Relaxed surfaces of Al5Si2Be2GaN10 (P21)

Miller indices refer to the conventional cell with roughly a = 6.1 Å, b = 4.9 Å, c = 13.2 Å, beta = 96.6°. A slab's termination, or an adsorbate's site, needn't be the most stable one. Unless it was free, the lattice is the bulk crystal's, which may come from another functional.

A (101) slab (20 Al, 8 Be, 4 Ga, 40 N and 8 Si atoms), relaxed in r2SCAN:
80
Lattice="4.8746 0 0 0 15.1356 0 0 0 22.8108" pbc="T T F"
N 0.553 10.514 6.913
N 0.549 13.667 6.955
Al 2.303 13.627 7.148
N 0.568 1.735 7.157
Al 2.344 1.69 7.219
N 0.743 7.343 7.166
Al 2.299 10.453 7.185
N 0.731 4.594 7.336
Be 2.349 4.663 7.481
Be 2.304 7.439 7.471
Al 0.003 12.067 7.701
Al 0.006 0.072 7.773
N 2.993 0.076 7.791
N 3.136 3.208 7.827
Ga 0.02 8.927 7.801
N 2.992 12.056 7.787
Si 0.026 3.176 7.935
Si 0.08 6.043 7.999
N 2.944 8.935 8.005
N 3.129 6.055 8.076
N 0.53 0.028 9.622
Al 2.399 0.016 9.647
N 0.535 12.038 9.588
Al 2.41 12.012 9.637
N 0.458 3.147 9.678
Ga 2.402 3.164 9.709
N 0.669 6.076 9.723
N 0.678 8.947 9.718
Si 2.415 8.976 9.725
Si 2.454 6.117 9.751
Al 4.849 1.565 10.536
Be 0.059 7.535 10.54
N 3.056 7.564 10.53
N 2.987 10.444 10.498
Al 0.009 10.476 10.482
N 2.975 13.581 10.474
Al 4.856 13.588 10.456
N 2.973 1.531 10.554
N 3.081 4.718 10.565
Be 4.868 4.669 10.551
N 0.643 10.417 12.246
N 0.538 1.554 12.337
N 0.55 4.692 12.313
Al 2.446 4.659 12.329
N 0.619 7.572 12.281
Be 2.497 7.6 12.271
Be 2.43 10.466 12.26
N 0.536 13.604 12.257
Al 2.412 13.57 12.275
Al 2.419 1.548 12.355
N 3.115 6.189 13.093
Si 4.852 6.159 13.086
Si 0.017 9.019 13.06
N 3.106 9.06 13.088
N 2.895 11.989 13.133
Ga 4.839 11.971 13.102
N 2.972 3.097 13.223
Al 4.847 3.123 13.174
N 2.967 15.108 13.189
Al 4.836 15.119 13.163
N 0.691 9.081 14.735
N 0.507 6.2 14.805
Si 2.517 9.093 14.812
Si 2.463 11.96 14.876
N 0.555 3.08 15.024
Ga 2.458 6.209 15.009
N 0.699 11.928 14.983
N 0.555 15.06 15.02
Al 2.444 15.063 15.038
Al 2.44 3.069 15.11
Be 4.741 7.697 15.34
Be 4.786 10.473 15.33
N 3.168 10.542 15.474
Al 4.737 4.683 15.626
N 3.181 7.793 15.645
Al 4.782 13.446 15.592
Al 4.741 1.509 15.662
N 3.005 13.401 15.654
N 2.986 1.469 15.856
N 2.99 4.622 15.898

A (100) slab (20 Al, 8 Be, 4 Ga, 40 N and 8 Si atoms), relaxed in r2SCAN:
80
Lattice="4.8746 0 0 0 13.1956 0 0 0 26.7973" pbc="T T F"
N 3.003 1.569 7.036
Al 2.369 3.239 7.149
N 0.588 3.382 7.11
Al 4.759 1.724 7.254
N 3.133 4.445 8.309
Si 0.022 4.385 8.414
N 0.728 5.92 8.453
Al 2.439 0.647 8.575
N 0.553 0.712 8.632
Be 2.35 5.908 8.61
N 2.99 12.124 8.901
Al 4.749 12.248 9.058
N 0.732 8.504 9.446
N 3.123 6.947 9.724
Si 0.074 6.964 9.653
Be 2.303 8.466 9.767
N 0.462 3.604 9.969
Ga 2.418 3.59 10.001
N 2.971 1.746 10.091
Al 4.847 1.809 10.149
N 0.554 11.447 10.54
Al 2.425 11.382 10.49
Ga 4.869 9.593 10.753
N 2.924 9.594 10.883
N 0.663 6.286 11.237
Si 2.451 6.308 11.274
N 3.077 4.694 11.417
Be 4.867 4.653 11.414
Al 2.422 1.035 11.742
N 0.54 1.068 11.758
N 2.975 12.458 11.977
Al 4.85 12.48 12.001
N 0.671 8.904 12.462
Si 2.417 8.938 12.454
Be 0.052 7.263 12.611
N 3.044 7.301 12.595
Al 2.436 3.923 12.989
N 0.544 3.962 13.007
N 2.976 2.135 13.163
Al 4.859 2.162 13.189
Al 2.421 11.727 13.608
N 0.539 11.754 13.634
N 2.981 9.927 13.791
Al 4.873 9.966 13.809
N 0.607 6.587 14.202
Be 2.489 6.626 14.186
N 3.108 4.985 14.335
Si 4.854 4.951 14.344
N 0.537 1.431 14.821
Al 2.413 1.409 14.796
N 2.977 12.821 15.039
Al 4.859 12.854 15.055
N 0.64 9.195 15.38
Be 2.429 9.236 15.384
Si 0.014 7.581 15.523
N 3.101 7.602 15.56
N 0.487 4.295 15.915
Ga 2.432 4.295 16.044
N 2.992 2.441 16.258
Al 4.862 2.506 16.307
Al 2.41 12.08 16.648
N 0.534 12.143 16.706
N 2.899 10.285 16.828
Ga 4.855 10.299 16.796
Be 4.74 5.423 17.03
N 0.686 6.942 17.073
Si 2.511 6.925 17.144
N 3.169 5.385 17.351
Al 2.311 1.641 17.739
N 0.552 1.765 17.896
Al 0.002 0.047 18.222
Be 4.787 7.981 18.187
N 2.99 13.177 18.165
N 3.165 7.969 18.344
Si 2.459 9.504 18.384
N 0.696 9.444 18.488
Al 2.322 12.165 19.543
Al 4.806 10.65 19.648
N 3.025 10.507 19.688
N 0.566 12.32 19.761

A (102) slab (30 Al, 12 Be, 6 Ga, 60 N and 12 Si atoms), relaxed in r2SCAN:
120
Lattice="4.8746 0 0 0 18.9047 0 0 0 26.3459" pbc="T T F"
N 0.733 5.951 7.096
N 0.569 13.968 7.116
Al 2.327 14.075 7.334
Be 2.308 6.179 7.353
N 2.93 7.701 7.545
N 3.006 15.724 7.547
Ga 4.761 7.504 7.569
Al 4.77 15.523 7.676
N 0.736 3.324 7.991
Be 2.357 3.434 8.119
N 0.558 10.963 8.137
Si 0.078 4.886 8.254
N 3.128 4.934 8.323
Al 2.316 11.007 8.346
Al 0.007 12.683 8.33
N 2.995 12.714 8.415
N 0.575 0.514 8.598
Al 2.357 0.481 8.674
N 3.14 2.117 8.837
Si 0.03 2.117 8.952
Si 2.426 8.177 9.117
N 0.68 8.142 9.186
N 0.545 16.289 9.24
Al 2.429 16.266 9.21
Al 0.006 9.829 9.455
N 2.996 9.786 9.533
N 2.988 18.005 9.684
Al 4.869 18.028 9.681
N 0.668 5.389 9.908
Si 2.458 5.447 9.923
N 0.538 13.282 10.102
Al 2.415 13.261 10.181
N 3.042 7.046 10.338
Be 0.051 7.016 10.374
N 2.973 15.021 10.549
N 0.463 2.551 10.639
Al 4.858 15.002 10.557
Ga 2.409 2.574 10.663
N 3.083 4.304 11.075
Be 4.87 4.262 11.086
N 0.643 10.245 11.171
Be 2.417 10.309 11.169
N 0.536 18.426 11.446
N 2.914 12.041 11.532
Ga 4.87 12.015 11.48
Al 2.409 18.413 11.459
N 2.977 1.226 11.917
Al 4.853 1.263 11.898
N 0.606 7.544 12.016
Be 2.479 7.557 11.958
N 0.54 15.45 12.294
Al 2.422 15.427 12.301
Si 0.024 9.173 12.383
N 3.106 9.215 12.397
N 2.979 17.165 12.725
Al 4.853 17.178 12.714
Al 2.437 4.722 12.771
N 0.545 4.767 12.777
N 3.11 6.404 13.132
Si 4.859 6.392 13.177
N 0.673 12.501 13.214
Si 2.421 12.513 13.169
N 0.541 1.739 13.621
Al 2.416 1.727 13.632
N 2.982 14.138 13.569
Al 0 14.183 13.575
N 0.668 9.689 13.949
Al 4.859 3.477 14.045
Si 2.462 9.732 13.963
N 2.977 3.455 14.052
N 3.044 11.361 14.33
Be 0.042 11.348 14.388
Al 2.416 17.642 14.448
N 0.54 17.678 14.429
N 0.477 6.864 14.814
N 2.973 0.479 14.9
Al 4.847 0.492 14.887
Ga 2.433 6.889 14.865
Be 4.855 8.596 15.177
N 3.081 8.66 15.175
N 0.645 14.601 15.271
Be 2.433 14.642 15.26
Ga 4.846 16.331 15.683
N 2.901 16.353 15.707
N 0.536 3.884 15.797
Al 2.421 3.902 15.788
N 0.605 11.859 16.008
Be 2.488 11.889 15.972
N 2.976 5.623 16.244
Al 4.853 5.643 16.165
Si 0.021 13.458 16.423
N 3.105 13.515 16.438
N 0.551 0.9 16.662
Al 2.431 0.877 16.665
N 0.559 9.119 16.812
Al 2.443 9.076 16.891
N 2.983 2.616 17.106
Al 4.866 2.639 17.136
Si 4.863 10.728 17.229
N 3.117 10.762 17.16
Si 2.467 16.788 17.393
N 0.703 16.787 17.509
N 3.012 18.391 17.747
Al 4.794 18.423 17.672
N 0.558 6.19 17.931
Al 2.444 6.221 18.016
Al 4.754 7.898 18
N 0.691 13.971 18.023
Si 2.516 14.018 18.092
N 2.995 7.942 18.209
Be 4.794 15.471 18.227
N 3.173 15.581 18.355
Al 2.333 3.381 18.67
N 0.569 3.181 18.799
N 0.492 11.204 18.8
Ga 2.324 11.401 18.777
Al 4.764 4.83 19.012
Be 4.746 12.726 18.993
N 3.007 4.937 19.23
N 3.17 12.954 19.25

A (10-1) slab (20 Al, 8 Be, 4 Ga, 40 N and 8 Si atoms), relaxed in r2SCAN with the first 28 atoms held:
80
Lattice="4.8746 0 0 0 13.8744 0 0 0 25.375" pbc="T T F"
N 2.978 9.429 10.847
Al 0 9.452 10.899
Al 2.417 0.343 10.961
N 0.543 0.366 10.968
Si 0.027 6.548 11.499
N 3.107 6.554 11.55
N 0.541 11.146 11.491
Al 2.418 11.132 11.482
N 0.641 8.094 11.992
Be 2.419 8.127 12.037
Be 4.856 3.763 12.146
N 3.079 3.797 12.19
N 0.67 5.336 12.633
N 2.978 0.745 12.691
Al 4.856 0.759 12.7
Si 2.464 5.343 12.684
N 2.981 11.525 13.215
Al 4.854 11.548 13.221
Al 2.437 2.439 13.284
N 0.541 2.462 13.335
N 2.911 8.432 13.794
Ga 4.86 8.46 13.759
N 0.541 13.237 13.807
Al 2.415 13.226 13.802
N 3.04 5.62 14.342
Be 0.033 5.577 14.37
N 0.547 10.207 14.367
Al 2.413 10.164 14.356
N 2.996 2.813 6.866
Al 4.751 2.867 7.133
N 2.981 13.533 7.425
Al 4.734 13.594 7.626
Al 2.375 4.302 7.661
N 0.587 4.428 7.694
Al 2.438 1.349 7.905
N 0.55 1.378 7.982
N 2.936 10.399 8.16
Ga 4.763 10.437 8.226
Al 2.439 12.156 8.525
N 0.559 12.19 8.564
N 3.152 7.541 8.824
Be 4.729 7.549 9.015
N 3.122 4.792 9.248
N 0.695 9.032 9.155
Si 2.474 9.034 9.165
Si 4.867 4.756 9.289
N 2.969 1.677 9.75
Al 4.844 1.733 9.819
Be 2.51 6.359 9.799
N 0.621 6.262 9.874
N 2.969 12.533 10.346
N 0.471 3.45 10.407
Ga 2.428 3.415 10.424
Al 4.843 12.536 10.381
N 0.662 7.103 14.928
Si 2.402 7.157 14.885
N 3.097 2.797 14.979
Si 4.854 2.768 14.956
Be 2.422 4.332 15.377
N 0.6 4.305 15.492
N 3.002 13.535 15.568
Al 4.873 13.56 15.612
N 0.486 1.464 16.056
Ga 2.433 1.382 16.178
Al 0.02 10.538 16.228
N 3.009 10.509 16.162
N 3.017 7.43 16.538
Al 2.317 12.158 16.543
Al 0.042 7.477 16.718
N 0.563 12.23 16.719
Al 2.319 9.062 17.053
Si 0.104 4.673 17.209
N 3.184 4.67 17.294
N 0.569 9.138 17.259
Be 2.333 6.117 17.385
Be 4.79 2.024 17.565
N 0.77 6.122 17.671
N 3.213 1.865 17.872
Si 2.418 3.309 17.985
N 0.762 3.334 18.108
